Relaxed structures from a DFT study of an adlayer of NO on Ir(211)

They can include metastable forms and reference structures, such as a clean host or a free molecule. Learned potentials proposed many of the starting structures, and made any amorphous part.

A slab (Ir72NO), relaxed in rev-vdW-DF2 with the first 36 atoms held:
74
Lattice="10.5678 0 0 -2.1136 10.3543 0 0 0 25" pbc="T T F"
Ir 9.511 0.863 6
Ir 7.397 2.589 6
Ir 5.284 4.314 6
Ir 3.17 6.04 6
Ir 1.057 7.766 6
Ir -1.057 9.492 6
Ir 3.523 0 6.788
Ir 1.409 1.726 6.788
Ir -0.705 3.451 6.788
Ir 7.75 5.177 6.788
Ir 5.636 6.903 6.788
Ir 3.523 8.629 6.788
Ir 5.988 0.863 7.575
Ir 3.875 2.589 7.575
Ir 1.761 4.314 7.575
Ir -0.352 6.04 7.575
Ir 8.102 7.766 7.575
Ir 5.988 9.492 7.575
Ir 0 0 8.363
Ir 8.454 1.726 8.363
Ir 6.341 3.451 8.363
Ir 4.227 5.177 8.363
Ir 2.114 6.903 8.363
Ir 0 8.629 8.363
Ir 2.466 0.863 9.151
Ir 0.352 2.589 9.151
Ir 8.806 4.314 9.151
Ir 6.693 6.04 9.151
Ir 4.579 7.766 9.151
Ir 2.466 9.492 9.151
Ir 7.045 0 9.938
Ir 4.932 1.726 9.938
Ir 2.818 3.451 9.938
Ir 0.705 5.177 9.938
Ir -1.409 6.903 9.938
Ir 7.045 8.629 9.938
Ir 9.496 0.844 10.72
Ir 7.38 2.57 10.717
Ir 5.272 4.294 10.715
Ir 3.155 6.022 10.719
Ir 1.039 7.75 10.715
Ir -1.071 9.471 10.717
Ir 1.392 1.701 11.456
Ir 9.842 3.43 11.456
Ir 7.733 5.15 11.456
Ir 5.615 6.874 11.46
Ir 3.498 8.603 11.46
Ir 1.386 10.332 11.456
Ir 1.764 4.318 12.249
Ir 5.991 0.872 12.258
Ir 3.873 2.605 12.266
Ir -0.336 6.042 12.266
Ir 8.11 7.77 12.258
Ir 5.993 9.498 12.257
Ir 6.337 3.451 13.141
Ir 4.232 5.179 13.125
Ir 2.114 6.908 13.125
Ir 0 8.625 13.141
Ir 8.452 1.73 13.152
Ir -2.11 10.353 13.152
Ir 2.456 0.85 13.775
Ir 0.317 2.546 13.758
Ir 8.795 4.302 13.775
Ir 6.685 6.028 13.78
Ir 4.577 7.763 13.78
Ir 2.456 9.482 13.78
Ir 4.868 1.657 14.503
Ir 9.104 6.827 14.503
Ir 6.994 8.552 14.501
Ir 4.867 10.289 14.501
Ir 2.772 3.391 14.58
Ir 0.654 5.12 14.579
N 1.962 4.561 15.951
O 2.163 4.807 17.105

A slab (Ir72NO), relaxed in rev-vdW-DF2 with the first 36 atoms held:
74
Lattice="10.5678 0 0 -2.1136 10.3543 0 0 0 25" pbc="T T F"
Ir 9.511 0.863 6
Ir 7.397 2.589 6
Ir 5.284 4.314 6
Ir 3.17 6.04 6
Ir 1.057 7.766 6
Ir -1.057 9.492 6
Ir 3.523 0 6.788
Ir 1.409 1.726 6.788
Ir -0.705 3.451 6.788
Ir 7.75 5.177 6.788
Ir 5.636 6.903 6.788
Ir 3.523 8.629 6.788
Ir 5.988 0.863 7.575
Ir 3.875 2.589 7.575
Ir 1.761 4.314 7.575
Ir -0.352 6.04 7.575
Ir 8.102 7.766 7.575
Ir 5.988 9.492 7.575
Ir 0 0 8.363
Ir 8.454 1.726 8.363
Ir 6.341 3.451 8.363
Ir 4.227 5.177 8.363
Ir 2.114 6.903 8.363
Ir 0 8.629 8.363
Ir 2.466 0.863 9.151
Ir 0.352 2.589 9.151
Ir 8.806 4.314 9.151
Ir 6.693 6.04 9.151
Ir 4.579 7.766 9.151
Ir 2.466 9.492 9.151
Ir 7.045 0 9.938
Ir 4.932 1.726 9.938
Ir 2.818 3.451 9.938
Ir 0.705 5.177 9.938
Ir -1.409 6.903 9.938
Ir 7.045 8.629 9.938
Ir 9.496 0.845 10.718
Ir 7.383 2.57 10.713
Ir 5.269 4.291 10.722
Ir 3.15 6.02 10.722
Ir 1.041 7.748 10.713
Ir -1.071 9.473 10.718
Ir 1.389 1.701 11.463
Ir 9.849 3.429 11.454
Ir 7.73 5.15 11.452
Ir 5.615 6.877 11.454
Ir 3.5 8.604 11.452
Ir 1.39 10.336 11.454
Ir 5.987 0.878 12.256
Ir 3.854 2.611 12.29
Ir 1.787 4.298 12.291
Ir -0.336 6.041 12.256
Ir 8.103 7.777 12.252
Ir 6 9.495 12.252
Ir 8.451 1.724 13.14
Ir 6.342 3.456 13.146
Ir 4.234 5.186 13.122
Ir 2.117 6.905 13.146
Ir -0.002 8.626 13.14
Ir 0.003 0.004 13.156
Ir 2.459 0.832 13.774
Ir 0.323 2.576 13.774
Ir 8.786 4.296 13.771
Ir 6.685 6.035 13.772
Ir 4.576 7.757 13.772
Ir 2.452 9.467 13.772
Ir 4.917 1.615 14.496
Ir 0.599 5.141 14.496
Ir 9.097 6.827 14.492
Ir 6.986 8.557 14.504
Ir 4.87 10.279 14.492
Ir 2.804 3.43 14.635
N 2.997 3.667 16.381
O 3.164 3.868 17.518

A slab (Ir72N4O4), relaxed in rev-vdW-DF2 with the first 36 atoms held:
80
Lattice="10.5678 0 0 -2.1136 10.3543 0 0 0 25" pbc="T T F"
Ir 9.511 0.863 6
Ir 7.397 2.589 6
Ir 5.284 4.314 6
Ir 3.17 6.04 6
Ir 1.057 7.766 6
Ir -1.057 9.492 6
Ir 3.523 0 6.788
Ir 1.409 1.726 6.788
Ir -0.705 3.451 6.788
Ir 7.75 5.177 6.788
Ir 5.636 6.903 6.788
Ir 3.523 8.629 6.788
Ir 5.988 0.863 7.575
Ir 3.875 2.589 7.575
Ir 1.761 4.314 7.575
Ir -0.352 6.04 7.575
Ir 8.102 7.766 7.575
Ir 5.988 9.492 7.575
Ir 0 0 8.363
Ir 8.454 1.726 8.363
Ir 6.341 3.451 8.363
Ir 4.227 5.177 8.363
Ir 2.114 6.903 8.363
Ir 0 8.629 8.363
Ir 2.466 0.863 9.151
Ir 0.352 2.589 9.151
Ir 8.806 4.314 9.151
Ir 6.693 6.04 9.151
Ir 4.579 7.766 9.151
Ir 2.466 9.492 9.151
Ir 7.045 0 9.938
Ir 4.932 1.726 9.938
Ir 2.818 3.451 9.938
Ir 0.705 5.177 9.938
Ir -1.409 6.903 9.938
Ir 7.045 8.629 9.938
Ir 9.496 0.844 10.709
Ir 7.383 2.566 10.71
Ir 5.264 4.296 10.71
Ir 3.155 6.021 10.709
Ir 1.043 7.743 10.71
Ir -1.076 9.473 10.71
Ir 1.393 1.714 11.465
Ir 9.855 3.433 11.465
Ir 7.734 5.157 11.468
Ir 5.62 6.891 11.465
Ir 3.514 8.611 11.465
Ir 1.392 10.334 11.468
Ir 5.984 0.875 12.268
Ir 3.888 2.586 12.267
Ir 1.779 4.336 12.301
Ir -0.357 6.052 12.268
Ir 8.115 7.763 12.267
Ir 6.006 9.513 12.301
Ir 0.005 0.013 13.11
Ir 8.466 1.733 13.11
Ir 6.352 3.465 13.116
Ir 4.232 5.19 13.11
Ir 2.125 6.91 13.11
Ir 0.011 8.642 13.116
Ir 2.442 0.829 13.762
Ir 0.354 2.591 13.785
Ir 8.778 4.284 13.762
Ir 6.669 6.006 13.761
Ir 4.581 7.768 13.785
Ir 2.438 9.461 13.76
Ir 2.787 3.381 14.567
Ir 0.643 5.132 14.567
Ir 7.015 8.559 14.568
Ir 4.87 10.31 14.567
Ir 4.935 1.73 14.691
Ir -1.406 6.907 14.691
N 6.267 1.003 16.038
N 3.959 2.891 16.038
N -0.076 6.178 16.039
N 8.184 8.066 16.039
O 6.452 1.196 17.2
O 4.113 3.112 17.199
O 0.109 6.372 17.201
O 8.338 8.288 17.2

A slab (Ir72N4O4), relaxed in rev-vdW-DF2 with the first 36 atoms held:
80
Lattice="10.5678 0 0 -2.1136 10.3543 0 0 0 25" pbc="T T F"
Ir 9.511 0.863 6
Ir 7.397 2.589 6
Ir 5.284 4.314 6
Ir 3.17 6.04 6
Ir 1.057 7.766 6
Ir -1.057 9.492 6
Ir 3.523 0 6.788
Ir 1.409 1.726 6.788
Ir -0.705 3.451 6.788
Ir 7.75 5.177 6.788
Ir 5.636 6.903 6.788
Ir 3.523 8.629 6.788
Ir 5.988 0.863 7.575
Ir 3.875 2.589 7.575
Ir 1.761 4.314 7.575
Ir -0.352 6.04 7.575
Ir 8.102 7.766 7.575
Ir 5.988 9.492 7.575
Ir 0 0 8.363
Ir 8.454 1.726 8.363
Ir 6.341 3.451 8.363
Ir 4.227 5.177 8.363
Ir 2.114 6.903 8.363
Ir 0 8.629 8.363
Ir 2.466 0.863 9.151
Ir 0.352 2.589 9.151
Ir 8.806 4.314 9.151
Ir 6.693 6.04 9.151
Ir 4.579 7.766 9.151
Ir 2.466 9.492 9.151
Ir 7.045 0 9.938
Ir 4.932 1.726 9.938
Ir 2.818 3.451 9.938
Ir 0.705 5.177 9.938
Ir -1.409 6.903 9.938
Ir 7.045 8.629 9.938
Ir 9.491 0.839 10.712
Ir 7.378 2.564 10.712
Ir 5.267 4.292 10.715
Ir 3.159 6.022 10.705
Ir 1.041 7.751 10.705
Ir -1.075 9.47 10.715
Ir 1.403 1.716 11.457
Ir 9.847 3.432 11.453
Ir 7.741 5.169 11.457
Ir 5.626 6.881 11.466
Ir 3.511 8.614 11.467
Ir 1.39 10.34 11.466
Ir 5.97 0.888 12.291
Ir 3.894 2.594 12.316
Ir 1.756 4.332 12.261
Ir -0.334 6.038 12.261
Ir 8.104 7.785 12.316
Ir 6.017 9.478 12.291
Ir 0.012 0.013 13.11
Ir 8.457 1.729 13.148
Ir 6.351 3.466 13.11
Ir 4.238 5.191 13.115
Ir 2.121 6.913 13.094
Ir 0.011 8.642 13.115
Ir 0.307 2.55 13.75
Ir 8.778 4.262 13.75
Ir 2.451 0.854 13.776
Ir 6.687 6.024 13.776
Ir 4.562 7.756 13.777
Ir 2.46 9.473 13.777
Ir 2.713 3.437 14.541
Ir 9.166 6.797 14.541
Ir 4.877 10.287 14.489
Ir 4.931 1.713 14.64
Ir 7.033 8.626 14.64
Ir 0.707 5.18 14.714
N 2.016 4.433 16.049
N -0.287 6.313 16.049
N 5.058 1.998 16.386
N 7.288 8.806 16.386
O 2.218 4.587 17.217
O -0.176 6.542 17.217
O 5.165 2.239 17.52
O 7.503 8.96 17.52

A slab (Ir72N4O4), relaxed in rev-vdW-DF2 with the first 36 atoms held:
80
Lattice="10.5678 0 0 -2.1136 10.3543 0 0 0 25" pbc="T T F"
Ir 9.511 0.863 6
Ir 7.397 2.589 6
Ir 5.284 4.314 6
Ir 3.17 6.04 6
Ir 1.057 7.766 6
Ir -1.057 9.492 6
Ir 3.523 0 6.788
Ir 1.409 1.726 6.788
Ir -0.705 3.451 6.788
Ir 7.75 5.177 6.788
Ir 5.636 6.903 6.788
Ir 3.523 8.629 6.788
Ir 5.988 0.863 7.575
Ir 3.875 2.589 7.575
Ir 1.761 4.314 7.575
Ir -0.352 6.04 7.575
Ir 8.102 7.766 7.575
Ir 5.988 9.492 7.575
Ir 0 0 8.363
Ir 8.454 1.726 8.363
Ir 6.341 3.451 8.363
Ir 4.227 5.177 8.363
Ir 2.114 6.903 8.363
Ir 0 8.629 8.363
Ir 2.466 0.863 9.151
Ir 0.352 2.589 9.151
Ir 8.806 4.314 9.151
Ir 6.693 6.04 9.151
Ir 4.579 7.766 9.151
Ir 2.466 9.492 9.151
Ir 7.045 0 9.938
Ir 4.932 1.726 9.938
Ir 2.818 3.451 9.938
Ir 0.705 5.177 9.938
Ir -1.409 6.903 9.938
Ir 7.045 8.629 9.938
Ir 9.497 0.843 10.709
Ir 7.381 2.567 10.707
Ir 5.261 4.292 10.715
Ir 3.154 6.015 10.714
Ir 1.044 7.748 10.705
Ir -1.076 9.475 10.71
Ir 1.395 1.711 11.472
Ir 9.857 3.435 11.463
Ir 7.734 5.158 11.46
Ir 5.626 6.894 11.461
Ir 3.514 8.605 11.46
Ir 1.39 10.344 11.468
Ir 5.993 0.869 12.251
Ir 3.862 2.614 12.315
Ir 1.784 4.317 12.319
Ir -0.354 6.054 12.263
Ir 8.123 7.76 12.27
Ir 6.007 9.509 12.294
Ir 0.008 0.01 13.113
Ir 8.467 1.731 13.109
Ir 6.344 3.463 13.123
Ir 4.237 5.193 13.115
Ir 2.126 6.909 13.107
Ir 0.01 8.643 13.104
Ir 2.468 0.853 13.784
Ir 0.336 2.577 13.782
Ir 8.765 4.279 13.753
Ir 6.667 6.001 13.756
Ir 4.581 7.769 13.78
Ir 2.441 9.447 13.759
Ir 0.604 5.166 14.544
Ir 4.945 1.628 14.554
Ir 2.807 3.447 14.649
Ir 7.01 8.558 14.565
Ir 4.887 10.295 14.577
Ir 9.154 6.915 14.703
N 6.207 1.095 15.98
N -0.102 6.164 16.049
N 8.189 8.084 16.036
N 2.99 3.679 16.398
O 6.387 1.35 17.134
O 0.095 6.326 17.215
O 8.344 8.319 17.195
O 3.138 3.882 17.534

A slab (Ir72N4O4), relaxed in rev-vdW-DF2 with the first 36 atoms held:
80
Lattice="10.5678 0 0 -2.1136 10.3543 0 0 0 25" pbc="T T F"
Ir 9.511 0.863 6
Ir 7.397 2.589 6
Ir 5.284 4.314 6
Ir 3.17 6.04 6
Ir 1.057 7.766 6
Ir -1.057 9.492 6
Ir 3.523 0 6.788
Ir 1.409 1.726 6.788
Ir -0.705 3.451 6.788
Ir 7.75 5.177 6.788
Ir 5.636 6.903 6.788
Ir 3.523 8.629 6.788
Ir 5.988 0.863 7.575
Ir 3.875 2.589 7.575
Ir 1.761 4.314 7.575
Ir -0.352 6.04 7.575
Ir 8.102 7.766 7.575
Ir 5.988 9.492 7.575
Ir 0 0 8.363
Ir 8.454 1.726 8.363
Ir 6.341 3.451 8.363
Ir 4.227 5.177 8.363
Ir 2.114 6.903 8.363
Ir 0 8.629 8.363
Ir 2.466 0.863 9.151
Ir 0.352 2.589 9.151
Ir 8.806 4.314 9.151
Ir 6.693 6.04 9.151
Ir 4.579 7.766 9.151
Ir 2.466 9.492 9.151
Ir 7.045 0 9.938
Ir 4.932 1.726 9.938
Ir 2.818 3.451 9.938
Ir 0.705 5.177 9.938
Ir -1.409 6.903 9.938
Ir 7.045 8.629 9.938
Ir 9.496 0.837 10.715
Ir 7.383 2.571 10.704
Ir 5.262 4.295 10.715
Ir 3.155 6.014 10.715
Ir 1.043 7.748 10.704
Ir -1.079 9.472 10.715
Ir 1.4 1.715 11.469
Ir 9.858 3.431 11.459
Ir 7.731 5.167 11.459
Ir 5.627 6.892 11.469
Ir 3.517 8.608 11.459
Ir 1.39 10.345 11.459
Ir 5.996 0.872 12.248
Ir -0.345 6.049 12.248
Ir 3.868 2.613 12.315
Ir 1.787 4.313 12.315
Ir 8.095 7.79 12.315
Ir 6.014 9.49 12.315
Ir 0.013 0.016 13.119
Ir 8.467 1.731 13.109
Ir 6.343 3.465 13.109
Ir 4.24 5.193 13.119
Ir 2.126 6.908 13.109
Ir 0.002 8.642 13.11
Ir 2.463 0.847 13.778
Ir 0.337 2.583 13.777
Ir 8.768 4.268 13.751
Ir 6.69 6.024 13.778
Ir 4.564 7.76 13.777
Ir 2.428 9.445 13.751
Ir 4.926 1.632 14.556
Ir 2.811 3.442 14.646
Ir 0.614 5.153 14.556
Ir 9.153 6.809 14.556
Ir 7.038 8.62 14.646
Ir 4.841 10.33 14.556
N 6.166 1.08 15.995
N -0.175 6.257 15.995
N 3.01 3.684 16.391
N 7.233 8.864 16.391
O 6.346 1.301 17.157
O 0.006 6.478 17.157
O 3.181 3.89 17.524
O 7.4 9.073 17.524

A slab (Ir72N6O6), relaxed in rev-vdW-DF2 with the first 36 atoms held:
84
Lattice="10.5678 0 0 -2.1136 10.3543 0 0 0 25" pbc="T T F"
Ir 9.511 0.863 6
Ir 7.397 2.589 6
Ir 5.284 4.314 6
Ir 3.17 6.04 6
Ir 1.057 7.766 6
Ir -1.057 9.492 6
Ir 3.523 0 6.788
Ir 1.409 1.726 6.788
Ir -0.705 3.451 6.788
Ir 7.75 5.177 6.788
Ir 5.636 6.903 6.788
Ir 3.523 8.629 6.788
Ir 5.988 0.863 7.575
Ir 3.875 2.589 7.575
Ir 1.761 4.314 7.575
Ir -0.352 6.04 7.575
Ir 8.102 7.766 7.575
Ir 5.988 9.492 7.575
Ir 0 0 8.363
Ir 8.454 1.726 8.363
Ir 6.341 3.451 8.363
Ir 4.227 5.177 8.363
Ir 2.114 6.903 8.363
Ir 0 8.629 8.363
Ir 2.466 0.863 9.151
Ir 0.352 2.589 9.151
Ir 8.806 4.314 9.151
Ir 6.693 6.04 9.151
Ir 4.579 7.766 9.151
Ir 2.466 9.492 9.151
Ir 7.045 0 9.938
Ir 4.932 1.726 9.938
Ir 2.818 3.451 9.938
Ir 0.705 5.177 9.938
Ir -1.409 6.903 9.938
Ir 7.045 8.629 9.938
Ir 9.497 0.834 10.727
Ir 7.375 2.563 10.708
Ir 5.271 4.298 10.707
Ir 3.164 6.03 10.699
Ir 1.046 7.75 10.696
Ir -1.079 9.479 10.719
Ir 1.407 1.72 11.446
Ir 9.853 3.423 11.457
Ir 7.741 5.168 11.457
Ir 5.623 6.889 11.466
Ir 3.512 8.621 11.48
Ir 1.385 10.344 11.472
Ir 5.983 0.871 12.324
Ir 3.886 2.592 12.307
Ir 1.746 4.317 12.259
Ir -0.332 6.038 12.255
Ir 8.104 7.795 12.31
Ir 5.997 9.487 12.33
Ir 8.423 1.746 13.093
Ir 6.351 3.472 13.103
Ir 4.235 5.192 13.1
Ir 2.126 6.914 13.102
Ir 0.025 8.605 13.082
Ir 8.441 10.336 13.191
Ir 2.474 0.849 13.836
Ir 0.302 2.586 13.806
Ir 8.78 4.267 13.752
Ir 6.687 6.005 13.769
Ir 4.549 7.737 13.776
Ir 2.441 9.479 13.779
Ir 2.773 3.518 14.542
Ir 9.171 6.796 14.536
Ir 4.917 1.747 14.64
Ir 7.017 8.538 14.647
Ir 0.718 5.201 14.718
Ir 4.928 10.351 14.654
N 0.723 0.923 14.947
N -0.262 6.348 16.042
O 0.521 0.696 16.123
N 2.05 4.468 16.055
N 7.244 0.218 16.398
N 4.911 2.178 16.364
N 7.327 8.48 16.398
O 2.251 4.633 17.221
O -0.152 6.599 17.206
O 7.426 0.416 17.535
O 4.967 2.516 17.479
O 7.56 8.469 17.538

A slab (Ir72N6O6), relaxed in rev-vdW-DF2 with the first 36 atoms held:
84
Lattice="10.5678 0 0 -2.1136 10.3543 0 0 0 25" pbc="T T F"
Ir 9.511 0.863 6
Ir 7.397 2.589 6
Ir 5.284 4.314 6
Ir 3.17 6.04 6
Ir 1.057 7.766 6
Ir -1.057 9.492 6
Ir 3.523 0 6.788
Ir 1.409 1.726 6.788
Ir -0.705 3.451 6.788
Ir 7.75 5.177 6.788
Ir 5.636 6.903 6.788
Ir 3.523 8.629 6.788
Ir 5.988 0.863 7.575
Ir 3.875 2.589 7.575
Ir 1.761 4.314 7.575
Ir -0.352 6.04 7.575
Ir 8.102 7.766 7.575
Ir 5.988 9.492 7.575
Ir 0 0 8.363
Ir 8.454 1.726 8.363
Ir 6.341 3.451 8.363
Ir 4.227 5.177 8.363
Ir 2.114 6.903 8.363
Ir 0 8.629 8.363
Ir 2.466 0.863 9.151
Ir 0.352 2.589 9.151
Ir 8.806 4.314 9.151
Ir 6.693 6.04 9.151
Ir 4.579 7.766 9.151
Ir 2.466 9.492 9.151
Ir 7.045 0 9.938
Ir 4.932 1.726 9.938
Ir 2.818 3.451 9.938
Ir 0.705 5.177 9.938
Ir -1.409 6.903 9.938
Ir 7.045 8.629 9.938
Ir 9.493 0.841 10.71
Ir 7.38 2.567 10.71
Ir 5.266 4.292 10.71
Ir 3.152 6.018 10.71
Ir 1.039 7.744 10.71
Ir -1.075 9.47 10.71
Ir 1.401 1.716 11.46
Ir 9.853 3.438 11.46
Ir 7.742 5.168 11.46
Ir 5.625 6.89 11.46
Ir 3.515 8.619 11.46
Ir 1.398 10.341 11.46
Ir 5.994 0.867 12.305
Ir 3.878 2.595 12.305
Ir 1.767 4.319 12.305
Ir -0.349 6.046 12.305
Ir 8.107 7.77 12.305
Ir 5.992 9.498 12.305
Ir 0.014 0.017 13.088
Ir 8.456 1.728 13.116
Ir 6.355 3.469 13.088
Ir 4.229 5.179 13.116
Ir 2.128 6.92 13.088
Ir 0.002 8.631 13.116
Ir 2.445 0.824 13.76
Ir 0.318 2.561 13.76
Ir 8.786 4.276 13.76
Ir 6.659 6.012 13.76
Ir 4.559 7.727 13.76
Ir 2.432 9.464 13.76
Ir 4.964 1.766 14.622
Ir 2.764 3.385 14.641
Ir 0.737 5.217 14.622
Ir 9.105 6.836 14.641
Ir 7.077 8.668 14.622
Ir 4.877 10.288 14.641
N 5.346 2.232 16.291
N 1.117 5.683 16.291
N 7.456 9.132 16.292
N 2.718 3.329 16.412
N 9.057 6.778 16.412
N 4.829 10.23 16.412
O 5.717 2.687 17.303
O 1.488 6.137 17.304
O 7.825 9.584 17.306
O 2.653 3.248 17.576
O 8.991 6.695 17.575
O 4.762 10.148 17.575

A slab (Ir72N6O6), relaxed in rev-vdW-DF2 with the first 36 atoms held:
84
Lattice="10.5678 0 0 -2.1136 10.3543 0 0 0 25" pbc="T T F"
Ir 9.511 0.863 6
Ir 7.397 2.589 6
Ir 5.284 4.314 6
Ir 3.17 6.04 6
Ir 1.057 7.766 6
Ir -1.057 9.492 6
Ir 3.523 0 6.788
Ir 1.409 1.726 6.788
Ir -0.705 3.451 6.788
Ir 7.75 5.177 6.788
Ir 5.636 6.903 6.788
Ir 3.523 8.629 6.788
Ir 5.988 0.863 7.575
Ir 3.875 2.589 7.575
Ir 1.761 4.314 7.575
Ir -0.352 6.04 7.575
Ir 8.102 7.766 7.575
Ir 5.988 9.492 7.575
Ir 0 0 8.363
Ir 8.454 1.726 8.363
Ir 6.341 3.451 8.363
Ir 4.227 5.177 8.363
Ir 2.114 6.903 8.363
Ir 0 8.629 8.363
Ir 2.466 0.863 9.151
Ir 0.352 2.589 9.151
Ir 8.806 4.314 9.151
Ir 6.693 6.04 9.151
Ir 4.579 7.766 9.151
Ir 2.466 9.492 9.151
Ir 7.045 0 9.938
Ir 4.932 1.726 9.938
Ir 2.818 3.451 9.938
Ir 0.705 5.177 9.938
Ir -1.409 6.903 9.938
Ir 7.045 8.629 9.938
Ir 9.494 0.842 10.707
Ir 7.378 2.566 10.697
Ir 5.267 4.293 10.707
Ir 3.152 6.017 10.697
Ir 1.04 7.745 10.707
Ir -1.076 9.468 10.697
Ir 1.397 1.714 11.465
Ir 9.854 3.438 11.465
Ir 7.738 5.166 11.465
Ir 5.627 6.889 11.465
Ir 3.511 8.617 11.465
Ir 1.4 10.341 11.465
Ir 5.992 0.868 12.284
Ir 3.882 2.598 12.308
Ir 1.765 4.319 12.284
Ir -0.345 6.049 12.308
Ir 8.106 7.771 12.284
Ir 5.996 9.501 12.308
Ir 0.023 0.007 13.089
Ir 8.457 1.75 13.089
Ir 6.363 3.459 13.089
Ir 4.23 5.201 13.089
Ir 2.136 6.91 13.089
Ir 0.003 8.652 13.089
Ir 0.326 2.556 13.748
Ir 6.666 6.008 13.748
Ir 2.439 9.459 13.748
Ir 2.441 0.833 13.765
Ir 8.782 4.284 13.765
Ir 4.555 7.736 13.765
Ir 7.033 0.015 14.683
Ir 4.948 1.717 14.684
Ir 2.806 3.466 14.683
Ir 0.721 5.169 14.683
Ir 9.147 6.917 14.683
Ir 7.061 8.62 14.683
N 4.283 3.089 15.924
N 0.057 6.541 15.923
N 6.396 9.992 15.924
N 5.981 0.854 16.12
N 1.753 4.305 16.119
N 8.094 7.757 16.119
O 8.829 0.028 17.004
O 4.602 3.479 17.004
O 0.377 6.933 17.002
O 6.021 0.903 17.309
O 1.794 4.354 17.309
O 8.134 7.806 17.308

A slab (Ir72N6O6), relaxed in rev-vdW-DF2 with the first 36 atoms held:
84
Lattice="10.5678 0 0 -2.1136 10.3543 0 0 0 25" pbc="T T F"
Ir 9.511 0.863 6
Ir 7.397 2.589 6
Ir 5.284 4.314 6
Ir 3.17 6.04 6
Ir 1.057 7.766 6
Ir -1.057 9.492 6
Ir 3.523 0 6.788
Ir 1.409 1.726 6.788
Ir -0.705 3.451 6.788
Ir 7.75 5.177 6.788
Ir 5.636 6.903 6.788
Ir 3.523 8.629 6.788
Ir 5.988 0.863 7.575
Ir 3.875 2.589 7.575
Ir 1.761 4.314 7.575
Ir -0.352 6.04 7.575
Ir 8.102 7.766 7.575
Ir 5.988 9.492 7.575
Ir 0 0 8.363
Ir 8.454 1.726 8.363
Ir 6.341 3.451 8.363
Ir 4.227 5.177 8.363
Ir 2.114 6.903 8.363
Ir 0 8.629 8.363
Ir 2.466 0.863 9.151
Ir 0.352 2.589 9.151
Ir 8.806 4.314 9.151
Ir 6.693 6.04 9.151
Ir 4.579 7.766 9.151
Ir 2.466 9.492 9.151
Ir 7.045 0 9.938
Ir 4.932 1.726 9.938
Ir 2.818 3.451 9.938
Ir 0.705 5.177 9.938
Ir -1.409 6.903 9.938
Ir 7.045 8.629 9.938
Ir 9.494 0.843 10.714
Ir 7.381 2.565 10.709
Ir 5.264 4.293 10.709
Ir 3.154 6.02 10.714
Ir 1.04 7.742 10.709
Ir -1.077 9.47 10.709
Ir 1.399 1.716 11.46
Ir 9.856 3.44 11.46
Ir 7.74 5.165 11.46
Ir 5.626 6.893 11.46
Ir 3.515 8.617 11.46
Ir 1.399 10.342 11.46
Ir 5.994 0.864 12.301
Ir 3.875 2.594 12.301
Ir 1.769 4.324 12.308
Ir -0.347 6.042 12.301
Ir 8.102 7.771 12.301
Ir 5.996 9.501 12.308
Ir -0.001 0.004 13.112
Ir 8.458 1.725 13.113
Ir 6.362 3.477 13.084
Ir 4.226 5.181 13.112
Ir 2.117 6.902 13.113
Ir 0.021 8.654 13.084
Ir 2.45 0.828 13.762
Ir 0.321 2.548 13.76
Ir 8.774 4.291 13.761
Ir 6.677 6.004 13.761
Ir 4.547 7.726 13.76
Ir 2.433 9.469 13.761
Ir 4.978 1.782 14.614
Ir 2.78 3.403 14.639
Ir 0.661 5.124 14.639
Ir -1.361 6.961 14.613
Ir 7.006 8.579 14.639
Ir 4.89 10.303 14.639
N 5.43 2.328 16.242
N -0.906 7.51 16.239
N 2.834 3.404 16.41
N 0.618 5.15 16.411
N 7.057 8.569 16.41
N 4.855 10.332 16.411
O 5.871 2.858 17.188
O -0.462 8.044 17.182
O 2.879 3.38 17.578
O 0.55 5.158 17.578
O 7.099 8.533 17.578
O 4.797 10.345 17.578

A slab (Ir72N8O8), relaxed in rev-vdW-DF2 with the first 36 atoms held:
88
Lattice="10.5678 0 0 -2.1136 10.3543 0 0 0 25" pbc="T T F"
Ir 9.511 0.863 6
Ir 7.397 2.589 6
Ir 5.284 4.314 6
Ir 3.17 6.04 6
Ir 1.057 7.766 6
Ir -1.057 9.492 6
Ir 3.523 0 6.788
Ir 1.409 1.726 6.788
Ir -0.705 3.451 6.788
Ir 7.75 5.177 6.788
Ir 5.636 6.903 6.788
Ir 3.523 8.629 6.788
Ir 5.988 0.863 7.575
Ir 3.875 2.589 7.575
Ir 1.761 4.314 7.575
Ir -0.352 6.04 7.575
Ir 8.102 7.766 7.575
Ir 5.988 9.492 7.575
Ir 0 0 8.363
Ir 8.454 1.726 8.363
Ir 6.341 3.451 8.363
Ir 4.227 5.177 8.363
Ir 2.114 6.903 8.363
Ir 0 8.629 8.363
Ir 2.466 0.863 9.151
Ir 0.352 2.589 9.151
Ir 8.806 4.314 9.151
Ir 6.693 6.04 9.151
Ir 4.579 7.766 9.151
Ir 2.466 9.492 9.151
Ir 7.045 0 9.938
Ir 4.932 1.726 9.938
Ir 2.818 3.451 9.938
Ir 0.705 5.177 9.938
Ir -1.409 6.903 9.938
Ir 7.045 8.629 9.938
Ir 9.502 0.838 10.713
Ir 7.375 2.575 10.713
Ir 5.278 4.295 10.715
Ir 3.155 6.023 10.7
Ir 1.043 7.748 10.7
Ir -1.073 9.482 10.715
Ir 1.402 1.723 11.449
Ir 7.748 5.17 11.449
Ir 9.845 3.429 11.477
Ir 5.632 6.882 11.463
Ir 3.512 8.615 11.466
Ir 1.389 10.345 11.463
Ir 5.99 0.87 12.31
Ir 3.878 2.588 12.312
Ir 1.761 4.309 12.305
Ir -0.356 6.039 12.305
Ir 8.101 7.768 12.312
Ir 5.995 9.494 12.309
Ir 8.447 1.717 13.041
Ir 4.208 5.207 13.05
Ir 2.12 6.91 13.113
Ir 0.033 8.616 13.05
Ir 6.313 3.418 13.188
Ir 8.427 10.321 13.187
Ir 2.443 0.831 13.815
Ir 0.333 2.584 13.825
Ir 8.807 4.295 13.825
Ir 6.666 6.011 13.814
Ir 4.544 7.738 13.761
Ir 2.446 9.451 13.761
Ir 7.086 0.05 14.639
Ir 2.902 3.551 14.645
Ir -1.328 7.005 14.645
Ir 4.856 1.626 14.667
Ir 0.681 5.148 14.659
Ir 6.964 8.534 14.667
N 0.717 0.893 14.943
N 7.072 4.331 14.942
O 0.521 0.648 16.12
O 6.872 4.09 16.119
N 7.489 0.543 16.293
N 3.344 4.05 16.285
N -0.927 7.54 16.284
N 4.804 1.561 16.436
N 0.713 5.188 16.428
N 6.91 8.47 16.436
O 7.852 0.985 17.311
O 3.756 4.514 17.275
O -0.552 8.035 17.274
O 4.752 1.509 17.6
O 0.728 5.205 17.596
O 6.87 8.407 17.6
